Relaxed structures: CoTeBr

One point defect at a time was put into CoTeBr: Co-on-Te antisite; Co interstitial. The perfect cell has 36 atoms. Its lattice was held, and the atoms relaxed.

A neutral Co-on-Te antisite in CoTeBr (C2/m), 36-atom cell, spin-polarized, relaxed in r2SCAN+rVV10 (doubtful):
36
Lattice="4.0419 5.3866 5.6627 -4.0419 5.3866 -5.6627 -9.3324 -5.3866 6.0927" pbc="T T T"
Co -3.198 5.387 -2.827
Co -2.742 3.734 -1.382
Co -2.742 7.039 -1.382
Co -9.397 1.791 -1.129
Br -4.814 3.612 -0.025
Br -1.855 1.734 0.304
Br -1.873 5.387 0.275
Br -1.855 9.039 0.304
Br -8.528 0 0.366
Br -8.575 3.587 0.426
Co -3.999 1.795 1.545
Co -4.012 5.387 1.561
Co -10.688 0 1.797
Te 0.633 3.541 2.735
Te 0.633 7.232 2.735
Te -6.076 -1.797 2.957
Te -6.076 1.797 2.957
Te -6.088 5.387 2.96
Te -3.266 0 3.115
Te -3.29 3.585 3.127
Te -3.29 7.188 3.127
Te -9.974 -1.797 3.343
Te -9.974 1.797 3.343
Co 1.357 5.387 4.341
Co -5.331 0 4.53
Co -5.355 3.596 4.534
Br -0.772 1.774 5.638
Br -0.771 5.387 5.646
Br -7.453 0 5.846
Br -7.474 -3.618 5.896
Br -7.474 3.618 5.896
Br -4.533 1.799 6.089
Co 0.042 3.591 7.208
Co -6.633 -1.795 7.41
Co -6.633 1.795 7.41
Te -5.909 0 8.994

A neutral Co-on-Te antisite in CoTeBr (C2/m), 36-atom cell, spin-polarized, relaxed in rVV10 (doubtful):
36
Lattice="3.8938 5.5109 5.6627 -3.8938 5.5109 -5.6627 -9.336 -5.5109 6.3393" pbc="T T T"
Co -2.907 5.511 -2.675
Co -2.646 3.721 -1.355
Co -2.646 7.301 -1.355
Co -9.277 1.829 -0.992
Br -4.778 3.684 0.003
Br -1.835 5.511 0.289
Br -1.82 1.772 0.35
Br -1.82 9.25 0.35
Br -8.462 0 0.603
Br -8.462 3.671 0.617
Co -3.998 5.511 1.649
Co -3.984 1.834 1.653
Co -10.563 0 2.024
Te 0.518 3.643 2.738
Te 0.518 7.379 2.738
Te -6.086 -1.839 3.078
Te -6.086 1.839 3.078
Te -6.102 5.511 3.074
Te -3.255 0 3.242
Te -3.283 3.676 3.237
Te -3.284 7.346 3.237
Te -9.892 -1.847 3.579
Te -9.892 1.847 3.579
Co 1.238 5.511 4.339
Co -5.359 0 4.661
Co -5.383 3.682 4.671
Br -0.884 1.827 5.666
Br -0.915 5.511 5.707
Br -7.523 0 6.03
Br -7.541 -3.697 6.078
Br -7.541 3.697 6.078
Br -4.568 1.84 6.279
Co -0.09 3.677 7.316
Co -6.717 -1.83 7.649
Co -6.717 1.83 7.649
Te -6.007 0 9.241

A neutral Co interstitial in CoTeBr (C2/m), 36-atom cell, spin-polarized, relaxed in r2SCAN+rVV10 (doubtful):
{"group": "C2/m", "cell": {"a": 13.915, "b": 10.773, "c": 12.891, "beta": 120.25}, "sites": [["Br", "4i", 0.1272, 0, 0.3924], ["Br", "4i", 0.1327, 0, 0.9013], ["Br", "8j", 0.1334, 0.3339, 0.9014], ["Br", "8j", 0.1382, 0.3364, 0.3987], ["Co", "2c", 0, 0, 0.5], ["Co", "4i", 0.2392, 0, 0.6192], ["Co", "4i", 0.2477, 0.5, 0.8759], ["Co", "8j", 0.2448, 0.1659, 0.8759], ["Co", "8j", 0.2473, 0.3318, 0.6207], ["Te", "4i", 0.1396, 0.5, 0.6508], ["Te", "4i", 0.1466, 0.5, 0.1548], ["Te", "8j", 0.1324, 0.1707, 0.6505], ["Te", "8j", 0.144, 0.1674, 0.1532]]}

A neutral Co interstitial in CoTeBr (C2/m), 36-atom cell, spin-polarized, relaxed in rVV10 (doubtful):
{"group": "C2/m", "cell": {"a": 13.744, "b": 11.022, "c": 13.178, "beta": 121.1}, "sites": [["Br", "4i", 0.1243, 0, 0.3925], ["Br", "4i", 0.1304, 0, 0.8998], ["Br", "8j", 0.1306, 0.3341, 0.8988], ["Br", "8j", 0.1353, 0.336, 0.3977], ["Co", "2c", 0, 0, 0.5], ["Co", "4i", 0.2406, 0, 0.6219], ["Co", "4i", 0.2494, 0.5, 0.8746], ["Co", "8j", 0.2479, 0.3307, 0.6224], ["Co", "8j", 0.2483, 0.1656, 0.8762], ["Te", "4i", 0.1385, 0.5, 0.6494], ["Te", "4i", 0.1424, 0.5, 0.1534], ["Te", "8j", 0.131, 0.1706, 0.6503], ["Te", "8j", 0.1396, 0.1677, 0.1519]]}
